Relaxed structures from a DFT study of these cases:
- an O vacancy near the interface of amorphous Al2O3 on amorphous InGaZn4O7
- an O vacancy with added 2 H near the interface of amorphous Al2O3 on amorphous InGaZn4O7

They can include metastable forms and reference structures, such as a clean host or a free molecule. Learned potentials proposed many of the starting structures, and made any amorphous part.

A periodic cell (Al52Ga11H2In11O154Zn44), relaxed in r2SCAN:
274
Lattice="11 0 0 0 11 0 0 0 25.5228" pbc="T T T"
Al 3.587 1.326 0.044
Zn 3.533 4.366 0.06
Zn 0.525 1.312 0.218
O 5.483 3.879 0.17
O 8.538 7.735 0.166
Al 10.642 4.565 0.338
Zn 2.236 6.929 0.339
Zn 5.043 8.612 0.362
Ga 6.61 0.462 0.496
Zn 10.483 7.887 0.483
O 6.971 9.696 0.579
In 7.496 5.777 0.659
O 3.156 8.808 0.78
Zn 8.599 2.231 1.417
O 2.927 5.574 1.441
O 5.924 7.179 1.404
O 3.921 1.832 1.704
O 10.402 1.5 1.853
O 7.717 3.877 2.028
O 6.837 1.31 2.111
O 10.802 4.438 2.13
O 0.797 7.59 2.142
In 7.707 8.4 2.119
In 5.659 3.13 2.284
Zn 4.409 6.477 2.38
O 8.499 6.493 2.5
Zn 1.291 5.693 2.582
Zn 2.332 8.862 2.617
Zn 10.696 10.847 2.849
O 9.51 9.305 2.982
Ga 3.032 0.905 3.064
O 1.65 10.634 3.071
Zn 0.315 2.744 3.17
O 4.783 4.796 3.295
In 8.931 4.734 3.554
O 3.73 7.859 3.628
Zn 10.505 7.702 3.663
O 6.926 9.525 3.667
Zn 6.329 0.516 3.805
O 2.137 2.4 3.791
O 4.405 10.898 3.762
O 5.387 2.407 4.428
O 1.89 5.457 4.449
Zn 5.188 8.945 4.428
Ga 8.623 9.939 4.635
O 10.2 3.319 4.718
In 3.351 3.834 4.687
O 10.275 0.089 4.846
Zn 5.662 5.718 4.766
O 9.874 6.21 4.917
O 0.88 8.361 4.981
O 7.46 4.898 5.094
Zn 2.559 7.278 5.111
O 7.663 0.393 5.348
Zn 1.077 10.344 5.276
O 6.305 7.346 5.478
Zn 4.41 0.679 5.598
In 0.308 4.866 5.765
Ga 8.08 6.732 5.778
O 8.895 8.5 5.77
Zn 9.462 1.576 5.894
O 2.555 0.386 6.079
In 6.457 3.244 6.15
O 4.624 4.638 6.088
O 5.001 9.774 6.212
O 1.819 3.659 6.665
O 3.288 7.712 6.839
In 10.739 8.15 6.795
Zn 1.565 1.71 6.946
Zn 6.637 10.789 6.904
O 5.479 1.472 7.076
O 8.235 2.489 7.118
Zn 5.416 8.122 7.192
H 8.273 6.314 7.327
Zn 3.041 9.686 7.283
O 0.96 9.7 7.409
O 0.495 6.228 7.457
O 10.772 1.579 7.573
Zn 4.699 5.137 7.96
O 6.27 4.049 8.194
Zn 2.349 6.858 8.249
H 9.566 8.057 8.251
O 6.763 9.63 8.416
Zn 9.724 2.938 8.496
Ga 2.011 3.866 8.526
O 5.626 6.77 8.532
Zn 4.277 1.238 8.569
Zn 0.195 10.966 8.65
Zn 7.017 2.344 8.738
Zn 7.328 5.663 8.762
O 2.628 2.171 8.898
O 3.911 10.358 8.915
O 3.137 5.174 9.124
Zn 10.42 5.73 9.103
O 8.865 4.586 9.288
In 8.365 8.815 9.431
O 0.469 4.012 9.488
O 9.678 10.387 9.755
O 2.431 7.765 9.895
O 5.755 1.417 9.951
O 8.598 2.146 10.063
Zn 5.719 10.302 10.054
O 1.26 0.057 10.299
O 7.618 7.113 10.365
O 10.568 7.107 10.412
Zn 5.596 7.33 10.377
In 2.911 9.673 10.664
Ga 8.659 0.518 10.883
In 2.227 1.779 11.004
Ga 8.46 3.76 11.075
Zn 3.533 5.169 11.19
Ga 1.2 7.319 11.159
O 4.843 8.9 11.238
O 7.375 10.25 11.19
O 6.642 3.974 11.318
Ga 5.476 2.523 11.383
O 3.782 3.253 11.55
Zn 0.489 4.44 11.451
Zn 10.893 10.121 11.468
Zn 9.037 6.966 11.741
O 3.577 0.37 11.795
O 9.657 4.944 11.85
O 4.992 6.202 11.925
O 1.798 5.794 12.1
O 1.275 8.904 12.085
O 0.789 2.695 12.217
O 9.801 0.485 12.3
O 9.443 8.682 12.644
Zn 6.497 5.343 12.765
O 8.461 2.679 12.862
Zn 4.759 7.893 12.966
Zn 7.793 9.615 13.011
O 5.706 1.634 13.098
Ga 10.208 2.081 13.203
Al 4.191 0.553 13.404
O 8.028 6.267 13.592
Zn 0.041 8.611 13.697
Zn 9.688 5.325 13.802
O 3.048 7.551 13.887
Zn 4.333 3.304 14.02
Al 2.052 6.085 14.047
Ga 7.139 2.459 14.107
O 6.372 8.348 14.086
Zn 1.636 2.666 14.172
O 0.252 6.686 14.228
O 3.268 1.675 14.291
O 6.192 4.101 14.317
O 2.736 4.428 14.252
O 4.258 9.997 14.316
O 10.492 3.745 14.404
O 0.234 1.292 14.47
O 7.227 10.658 14.58
O 1.26 9.649 14.849
Al 2.882 8.946 14.941
Al 7.584 7.33 14.964
Al 5.812 9.771 15.243
Al 0.376 0.01 15.575
O 7.81 1.906 15.754
O 9.062 7.824 15.834
O 9.718 10.425 15.945
Al 8.138 0.197 15.964
Al 5.9 4.788 16.049
O 4.349 5.699 16.009
O 1.843 6.026 16
O 4.601 3.257 16.145
Al 10.761 3.772 16.12
Al 0.201 6.722 16.058
Al 2.983 4.424 16.154
O 6.818 6.387 16.213
O 1.497 3.255 16.263
O 5.336 0.166 16.539
O 10.12 5.424 16.591
O 3.199 8.437 16.59
O 6.388 8.91 16.69
O 7.399 4.163 16.968
Al 9.733 8.971 16.965
O 0.892 0.529 17.096
Al 4.833 1.787 17.088
O 0.339 8.207 17.064
O 9.848 2.864 17.249
Al 3.495 6.493 17.399
Al 1.609 1.997 17.541
Al 7.953 2.537 17.526
Al 8.551 5.376 17.534
O 7.738 0.032 17.711
Al 6.411 7.462 17.786
Al 1.931 8.665 17.825
O 3.282 1.532 17.927
O 3.067 4.721 17.936
Al 6.08 10.256 17.972
O 6.158 2.338 18.192
O 5.011 6.56 18.429
O 7.771 6.602 18.559
O 2.407 7.199 18.62
O 9.464 9.429 18.663
O 2.219 10.036 18.848
O 1.084 2.937 18.933
O 8.768 1.908 19.101
Al 10.185 3.073 19.107
O 9.16 4.577 19.088
O 5.964 8.824 19.066
Al 8.93 0.144 19.238
O 5.083 0.141 19.32
Al 3.322 0.352 19.256
Al 2.496 4.184 19.492
Al 5.724 3.086 19.713
O 6.434 4.684 20.042
O 3.923 3.085 20.101
O 1.109 5.292 20.063
Al 8.163 5.617 20.145
Al 5.168 5.921 20.069
O 0.709 8.408 20.145
Al 9.981 8.497 20.06
O 10.657 0.252 20.26
Al 1.996 6.957 20.328
Al 1.165 10.141 20.421
O 9.321 6.983 20.463
O 7.739 10.797 20.548
O 3.547 5.561 20.63
Al 5.016 8.634 20.557
O 2.428 0.422 20.794
Al 6.091 0.336 20.867
O 10.508 3.029 20.945
O 3.286 8.323 20.974
O 5.894 2.063 21.145
O 5.83 7.148 21.18
Al 0.542 4.366 21.425
O 9.496 9.177 21.641
Al 10.719 1.426 21.671
O 5.268 9.974 21.65
Al 4.244 2.613 21.843
O 2.154 3.758 22.046
O 8.342 5.535 22.016
O 1.804 6.624 22.138
Al 9.002 7.285 22.186
Al 8.383 10.472 22.223
O 0.923 10.06 22.365
O 9.208 1.119 22.521
Al 3.255 5.32 22.509
Al 2.324 0.309 22.586
Al 2.945 8.056 22.745
O 3.941 1.134 22.772
O 4.683 4.067 22.811
O 1.042 1.607 22.937
O 6.808 0.309 22.98
O 10.756 4.804 22.97
O 7.604 7.923 23.003
Al 5.945 7.206 23.076
O 4.181 6.814 23.157
Al 8.918 4.571 23.339
O 10.407 7.48 23.273
O 7.518 3.362 23.397
Al 10.588 9.294 23.384
Al 5.04 10.546 23.38
Al 7.869 1.645 23.546
O 3.228 9.832 23.489
Al 0.783 6.346 23.661
Al 1.614 3.249 23.777
O 8.935 9.935 23.893
Al 6.003 4.198 23.999
O 2.251 5.08 24.098
O 5.722 8.854 24.084
O 6.503 5.861 24.197
O 1.905 7.852 24.219
Al 7.68 8.866 24.558
O 2.992 2.717 24.761
Al 2.082 9.55 25.012
O 5.014 0.39 25.078
O 0.363 3.139 25.113
O 9.038 4.724 25.117
O 0.262 9.516 25.099
O 7.985 1.437 25.268
O 0.315 6.136 25.44
O 2.143 0.299 25.511

A periodic cell (Al52Ga11H2In11O154Zn44, charge +1, net moment 1 μB), relaxed in r2SCAN:
274
Lattice="11 0 0 0 11 0 0 0 25.5228" pbc="T T T"
O 2.151 0.304 0.023
Zn 3.542 4.368 0.05
Al 3.592 1.337 0.052
Zn 0.527 1.313 0.219
O 5.485 3.868 0.168
O 8.542 7.75 0.191
Al 10.658 4.571 0.348
Zn 2.271 6.925 0.317
Zn 5.066 8.629 0.388
Ga 6.625 0.492 0.501
Zn 10.503 7.892 0.453
O 6.982 9.723 0.597
In 7.535 5.816 0.666
O 3.177 8.812 0.78
Zn 8.599 2.299 1.411
O 2.958 5.585 1.439
O 5.979 7.192 1.448
O 3.92 1.862 1.711
O 10.396 1.54 1.858
O 7.72 3.966 2.046
O 6.85 1.364 2.112
O 10.812 4.462 2.145
O 0.811 7.6 2.115
In 7.723 8.449 2.14
In 5.657 3.165 2.265
Zn 4.426 6.501 2.382
Zn 1.316 5.709 2.561
O 8.65 6.592 2.584
Zn 2.317 8.877 2.597
Zn 10.688 10.89 2.844
O 9.509 9.356 3.015
Ga 3.031 0.925 3.055
O 1.647 10.656 3.07
Zn 0.317 2.769 3.174
O 4.795 4.821 3.307
In 8.938 4.781 3.596
Zn 10.453 7.673 3.566
O 3.737 7.892 3.607
O 6.94 9.578 3.686
Zn 6.335 0.562 3.803
O 2.133 2.407 3.812
O 4.408 10.928 3.763
O 5.385 2.434 4.422
O 1.907 5.463 4.439
Zn 5.181 8.994 4.399
O 10.2 3.371 4.728
In 3.371 3.837 4.676
Ga 8.637 10.003 4.656
Zn 5.67 5.72 4.78
O 10.286 0.141 4.857
O 0.871 8.382 4.889
O 9.867 6.292 5.05
Zn 2.551 7.303 5.065
O 7.484 4.937 5.165
Zn 1.091 10.354 5.205
O 7.667 0.459 5.361
O 6.286 7.381 5.423
Zn 4.402 0.689 5.601
In 0.34 4.88 5.758
Ga 8.053 6.81 5.787
Zn 9.447 1.603 5.924
O 8.845 8.613 5.891
O 2.549 0.355 6.085
In 6.445 3.237 6.149
O 4.641 4.62 6.107
O 5.031 9.805 6.208
O 1.805 3.638 6.676
In 10.766 8.119 6.685
O 3.302 7.738 6.783
Zn 1.567 1.688 6.947
Zn 6.64 10.816 6.91
O 5.46 1.503 7.077
O 8.232 2.543 7.138
Zn 5.364 8.117 7.129
Zn 3.042 9.697 7.281
O 0.617 6.276 7.405
H 8.118 6.6 7.388
O 0.972 9.624 7.41
O 10.775 1.493 7.582
H 8.726 4.385 7.648
Zn 4.701 5.135 7.97
Zn 2.434 6.889 8.233
O 6.32 4.12 8.252
O 6.847 9.684 8.438
Ga 2.037 3.846 8.526
O 9.04 4.67 8.529
O 5.543 6.822 8.516
Zn 4.277 1.217 8.582
Zn 0.193 10.871 8.636
Zn 9.934 2.807 8.676
Zn 7.033 2.382 8.752
Zn 7.267 5.728 8.84
O 2.604 2.136 8.887
In 8.552 8.637 8.949
O 3.948 10.331 8.915
Zn 10.565 5.775 9
O 3.135 5.166 9.125
O 0.466 3.996 9.484
O 9.614 10.292 9.71
O 5.756 1.451 9.922
O 2.447 7.75 9.903
O 8.643 2.212 10.096
Zn 5.8 10.282 10.063
O 7.658 7.139 10.213
O 1.255 0.006 10.27
O 10.55 7.07 10.374
Zn 5.592 7.382 10.353
In 2.933 9.661 10.662
Ga 8.642 0.464 10.824
In 2.185 1.744 10.995
Ga 1.196 7.301 11.142
Zn 3.531 5.153 11.201
O 4.861 8.912 11.257
Ga 5.396 2.457 11.404
Ga 8.358 3.511 11.425
O 6.593 3.906 11.378
Zn 10.86 10.051 11.415
O 7.221 10.536 11.389
O 3.725 3.228 11.504
Zn 0.446 4.417 11.452
O 9.547 4.861 11.676
Zn 8.97 7.041 11.675
O 3.556 0.369 11.806
O 5.007 6.208 11.888
O 1.763 5.764 12.074
O 1.254 8.877 12.069
O 9.876 0.523 12.168
O 0.778 2.686 12.219
O 9.416 8.724 12.609
Zn 6.443 5.329 12.803
O 8.433 2.541 13.018
Zn 4.765 7.891 12.975
Zn 7.758 9.659 13.021
O 5.628 1.643 13.155
Ga 10.238 2.013 13.215
Al 4.139 0.523 13.434
O 8.036 6.276 13.52
Zn 9.701 5.333 13.706
Zn 0.016 8.621 13.68
O 3.037 7.53 13.863
Al 2.026 6.069 14.029
Zn 4.321 3.258 14.092
O 6.394 8.361 14.082
Ga 7.051 2.383 14.218
Zn 1.627 2.67 14.178
O 2.745 4.42 14.23
O 0.212 6.684 14.16
O 3.221 1.635 14.335
O 6.201 4.09 14.345
O 4.247 9.966 14.331
O 10.482 3.751 14.354
O 0.231 1.267 14.497
O 7.213 10.694 14.616
Al 7.607 7.322 14.937
Al 2.87 8.906 14.947
O 1.248 9.622 14.851
Al 5.809 9.774 15.262
Al 0.375 10.983 15.601
O 7.786 1.893 15.831
O 9.107 7.807 15.795
O 1.774 6.004 15.934
Al 8.128 0.183 16.02
O 4.329 5.705 16.006
Al 0.139 6.735 16.007
O 9.708 10.411 15.967
Al 10.741 3.778 16.088
Al 2.941 4.455 16.145
Al 5.89 4.799 16.069
O 1.478 3.257 16.245
O 4.604 3.253 16.161
O 6.816 6.395 16.181
O 5.325 0.16 16.56
O 10.091 5.419 16.555
O 3.191 8.396 16.593
O 6.406 8.911 16.697
O 7.38 4.176 16.997
Al 9.73 8.951 16.98
O 0.888 0.526 17.11
Al 4.834 1.787 17.119
O 0.335 8.187 17.064
O 9.84 2.884 17.242
Al 3.53 6.499 17.426
Al 1.607 2.001 17.533
Al 8.565 5.361 17.545
Al 7.947 2.557 17.563
O 7.728 0.006 17.755
Al 6.427 7.459 17.785
Al 1.922 8.642 17.836
O 3.276 1.536 17.937
O 3.044 4.739 17.922
Al 6.072 10.247 17.994
O 6.158 2.339 18.222
O 5.047 6.525 18.426
O 7.797 6.61 18.545
O 2.429 7.193 18.636
O 9.467 9.417 18.673
O 2.22 10.024 18.845
O 1.088 2.946 18.923
O 8.785 1.903 19.103
Al 10.2 3.073 19.107
O 9.169 4.575 19.098
O 5.944 8.808 19.069
O 5.077 0.136 19.334
Al 8.931 0.137 19.255
Al 3.316 0.344 19.255
Al 2.496 4.188 19.483
Al 5.727 3.099 19.736
O 3.926 3.108 20.102
O 6.453 4.692 20.061
O 1.121 5.29 20.074
Al 5.185 5.928 20.089
O 0.715 8.4 20.145
Al 9.987 8.495 20.073
Al 8.174 5.618 20.157
O 10.658 0.242 20.267
Al 2.009 6.955 20.341
Al 1.17 10.135 20.423
O 9.318 6.986 20.476
O 3.559 5.578 20.638
Al 5.018 8.643 20.576
O 7.737 10.8 20.565
O 2.426 0.423 20.792
Al 6.088 0.346 20.878
O 10.524 3.023 20.945
O 3.288 8.335 20.986
O 5.885 2.07 21.162
O 5.838 7.159 21.197
Al 0.558 4.357 21.431
Al 10.724 1.422 21.674
O 9.502 9.179 21.654
O 5.277 9.981 21.669
Al 4.225 2.631 21.853
O 8.353 5.538 22.033
O 2.175 3.752 22.056
O 1.812 6.627 22.147
Al 9.004 7.288 22.201
Al 8.385 10.476 22.236
O 0.935 10.055 22.365
O 9.213 1.122 22.526
Al 3.267 5.332 22.518
Al 2.329 0.312 22.585
O 3.939 1.142 22.777
O 4.693 4.082 22.818
Al 2.949 8.069 22.755
O 1.044 1.605 22.945
O 6.814 0.317 23.003
O 10.773 4.796 22.977
O 7.611 7.927 23.022
Al 5.95 7.216 23.096
O 4.186 6.829 23.172
Al 8.935 4.57 23.348
O 10.41 7.482 23.288
O 7.531 3.373 23.407
Al 10.595 9.301 23.383
Al 5.046 10.561 23.395
O 3.235 9.844 23.503
Al 7.879 1.655 23.553
Al 0.79 6.347 23.663
Al 1.615 3.25 23.782
O 8.942 9.941 23.905
Al 6.016 4.208 24.006
O 2.261 5.086 24.103
O 5.735 8.864 24.108
O 6.505 5.873 24.224
O 1.905 7.864 24.224
Al 7.682 8.881 24.569
O 2.993 2.72 24.762
Al 2.093 9.561 25.02
O 5.023 0.405 25.095
O 0.37 3.143 25.124
O 9.051 4.732 25.131
O 0.271 9.533 25.099
O 8.004 1.462 25.279
O 0.33 6.136 25.441

A periodic cell (Al52Ga11H2In11O154Zn44, charge +2), relaxed in r2SCAN:
274
Lattice="11 0 0 0 11 0 0 0 25.5228" pbc="T T T"
O 2.181 0.313 0.026
Al 3.619 1.349 0.038
Zn 3.571 4.384 0.034
Zn 0.55 1.317 0.195
O 5.524 3.896 0.164
O 8.553 7.744 0.194
Al 10.679 4.574 0.35
Zn 2.283 6.936 0.33
Zn 10.521 7.894 0.4
Zn 5.093 8.643 0.39
Ga 6.651 0.502 0.505
In 7.541 5.815 0.632
O 7.002 9.73 0.604
O 3.209 8.823 0.782
Zn 8.62 2.333 1.396
O 2.998 5.589 1.44
O 6.028 7.193 1.45
O 3.957 1.894 1.695
O 10.418 1.571 1.843
O 6.88 1.383 2.116
O 7.751 4.01 2.057
O 0.867 7.602 2.075
In 7.748 8.459 2.142
O 10.84 4.478 2.151
In 5.697 3.19 2.253
Zn 4.466 6.51 2.369
Zn 1.353 5.71 2.555
O 8.746 6.645 2.64
Zn 2.35 8.885 2.596
Zn 10.684 10.911 2.789
Ga 3.064 0.956 3.022
O 9.535 9.377 3.015
O 1.671 10.693 3.017
Zn 0.338 2.785 3.168
O 4.869 4.855 3.321
Zn 10.466 7.659 3.467
In 8.957 4.816 3.62
O 3.802 7.91 3.596
O 6.975 9.587 3.704
Zn 6.357 0.583 3.812
O 2.161 2.418 3.82
O 4.419 10.964 3.778
O 5.432 2.459 4.421
O 1.95 5.474 4.439
Zn 5.224 9.005 4.414
In 3.427 3.853 4.641
O 10.214 3.396 4.727
Ga 8.679 10.01 4.666
O 10.321 0.166 4.832
Zn 5.73 5.76 4.808
O 0.986 8.435 4.773
Zn 2.639 7.299 5.049
Zn 1.153 10.408 5.046
O 9.939 6.36 5.11
O 7.552 4.99 5.24
O 7.697 0.458 5.379
O 6.341 7.41 5.497
Zn 4.38 0.668 5.623
In 0.38 4.879 5.75
Zn 9.452 1.594 5.922
Ga 8.106 6.871 5.877
O 8.921 8.667 5.958
O 2.515 0.31 6.119
O 4.663 4.642 6.097
In 6.46 3.254 6.152
O 5.027 9.82 6.208
In 10.864 8.086 6.503
O 1.805 3.628 6.686
O 3.326 7.721 6.795
Zn 1.549 1.688 6.935
Zn 6.651 10.809 6.9
O 5.459 1.506 7.089
O 8.235 2.527 7.159
Zn 5.403 8.163 7.185
Zn 2.994 9.659 7.287
O 0.61 6.289 7.406
H 8.241 6.735 7.503
O 0.962 9.448 7.548
O 10.766 1.462 7.584
H 8.702 4.433 7.645
Zn 4.678 5.132 7.962
Zn 2.404 6.904 8.235
O 6.306 4.121 8.252
O 6.715 9.625 8.42
Ga 2.014 3.842 8.534
O 9.003 4.682 8.539
O 5.534 6.807 8.539
Zn 4.247 1.229 8.563
Zn 9.889 2.803 8.629
Zn 0.192 10.826 8.598
Zn 6.99 2.378 8.745
Zn 7.249 5.749 8.842
O 2.579 2.131 8.896
O 3.863 10.35 8.927
Zn 10.541 5.775 8.977
O 3.117 5.159 9.123
O 0.427 3.997 9.466
In 8.176 8.842 9.618
O 9.596 10.319 9.668
O 2.457 7.698 9.941
O 5.748 1.422 9.953
O 8.613 2.231 10.103
Zn 5.628 10.324 10.053
O 1.196 0.006 10.282
O 10.471 7.119 10.306
O 7.559 7.039 10.362
Zn 5.401 7.304 10.368
In 2.859 9.638 10.677
Ga 8.643 0.513 10.813
In 2.161 1.729 10.994
Ga 1.12 7.288 11.108
Zn 3.453 5.141 11.211
O 7.336 10.268 11.175
O 4.817 8.908 11.258
Ga 5.364 2.479 11.406
Ga 8.322 3.539 11.427
O 6.557 3.928 11.367
Zn 0.414 4.382 11.44
Zn 10.837 10.077 11.441
O 3.686 3.219 11.494
O 9.53 4.87 11.696
Zn 8.986 6.913 11.743
O 3.529 0.344 11.796
O 4.921 6.185 11.934
O 1.686 5.758 12.058
O 1.203 8.857 12.05
O 9.773 0.478 12.227
O 0.721 2.651 12.196
O 9.389 8.678 12.559
Zn 6.396 5.338 12.816
O 8.402 2.546 13.001
Zn 4.73 7.893 12.998
Zn 7.762 9.627 13.03
O 5.64 1.594 13.11
Ga 10.202 2.005 13.233
Al 4.128 0.51 13.419
O 8.008 6.24 13.555
Zn 10.983 8.6 13.675
Zn 9.663 5.296 13.78
O 2.992 7.523 13.853
Al 1.982 6.061 14.023
Zn 4.297 3.269 14.111
O 6.384 8.354 14.069
Ga 7.023 2.371 14.21
Zn 1.61 2.651 14.177
O 2.707 4.411 14.211
O 0.167 6.671 14.152
O 3.224 1.642 14.306
O 6.167 4.071 14.335
O 4.23 9.953 14.323
O 10.46 3.706 14.366
O 0.241 1.224 14.456
O 7.201 10.689 14.578
O 1.221 9.6 14.837
Al 2.844 8.893 14.948
Al 7.583 7.315 14.956
Al 5.796 9.772 15.258
Al 0.359 10.964 15.592
O 7.778 1.883 15.81
O 9.101 7.792 15.79
O 1.73 5.984 15.914
O 9.689 10.394 15.944
Al 8.113 0.173 16.003
O 4.3 5.697 15.992
Al 0.105 6.734 16.006
Al 10.735 3.761 16.102
Al 2.904 4.463 16.141
Al 5.866 4.787 16.078
O 1.469 3.237 16.239
O 4.594 3.247 16.164
O 6.776 6.39 16.181
O 5.331 0.155 16.546
O 10.068 5.401 16.539
O 3.178 8.387 16.589
O 6.439 8.913 16.679
O 7.374 4.165 16.987
Al 9.717 8.945 16.98
O 0.873 0.517 17.096
Al 4.83 1.78 17.12
O 0.322 8.18 17.064
O 9.828 2.867 17.246
Al 3.537 6.492 17.434
Al 1.601 1.984 17.535
Al 7.939 2.537 17.56
Al 8.562 5.337 17.556
O 7.731 0.022 17.744
Al 6.43 7.454 17.781
Al 1.912 8.635 17.842
O 3.272 1.522 17.93
O 3.026 4.74 17.913
Al 6.082 10.248 17.989
O 6.155 2.335 18.216
O 5.056 6.508 18.419
O 7.804 6.606 18.532
O 2.435 7.189 18.635
O 9.462 9.422 18.669
O 2.223 10.025 18.837
O 1.084 2.94 18.917
O 5.937 8.802 19.048
O 8.775 1.905 19.116
Al 10.196 3.065 19.116
O 9.177 4.573 19.103
O 5.088 0.133 19.325
Al 8.939 0.141 19.259
Al 3.325 0.337 19.253
Al 2.497 4.184 19.479
Al 5.736 3.099 19.734
O 3.933 3.111 20.091
O 6.465 4.692 20.061
O 1.129 5.288 20.076
Al 5.196 5.926 20.089
O 0.722 8.402 20.131
Al 9.993 8.503 20.069
Al 8.183 5.621 20.16
O 10.667 0.244 20.261
Al 2.018 6.955 20.342
Al 1.181 10.135 20.42
O 9.316 6.998 20.471
O 3.568 5.582 20.635
Al 5.023 8.646 20.569
O 7.743 10.791 20.563
O 2.439 0.425 20.788
Al 6.098 0.347 20.875
O 10.533 3.02 20.951
O 3.295 8.341 20.981
O 5.888 2.069 21.157
O 5.852 7.165 21.186
Al 0.572 4.351 21.431
Al 10.739 1.417 21.677
O 9.523 9.184 21.657
O 5.288 9.982 21.665
Al 4.226 2.635 21.847
O 8.377 5.54 22.034
O 2.194 3.748 22.052
O 1.825 6.635 22.146
Al 9.021 7.29 22.201
Al 8.393 10.472 22.237
O 0.953 10.057 22.356
O 9.227 1.115 22.524
Al 3.284 5.338 22.512
Al 2.346 0.313 22.581
O 3.952 1.146 22.779
O 4.708 4.087 22.809
Al 2.961 8.076 22.753
O 6.828 0.319 23.002
O 1.058 1.604 22.95
O 10.794 4.795 22.978
O 7.627 7.936 23.015
Al 5.965 7.226 23.084
O 4.203 6.838 23.163
Al 8.961 4.565 23.342
O 10.426 7.487 23.295
O 7.551 3.374 23.398
Al 10.611 9.31 23.373
Al 5.063 10.566 23.393
Al 7.895 1.655 23.548
O 3.252 9.848 23.502
Al 0.812 6.349 23.661
Al 1.635 3.257 23.78
O 8.957 9.941 23.909
Al 6.037 4.213 23.985
O 2.281 5.092 24.097
O 5.756 8.87 24.11
O 6.522 5.88 24.204
O 1.925 7.868 24.23
Al 7.695 8.884 24.567
O 3.019 2.733 24.755
Al 2.119 9.568 25.021
O 5.05 0.412 25.096
O 0.394 3.151 25.125
O 9.069 4.726 25.132
O 0.293 9.55 25.091
O 8.023 1.476 25.278
O 0.347 6.135 25.436
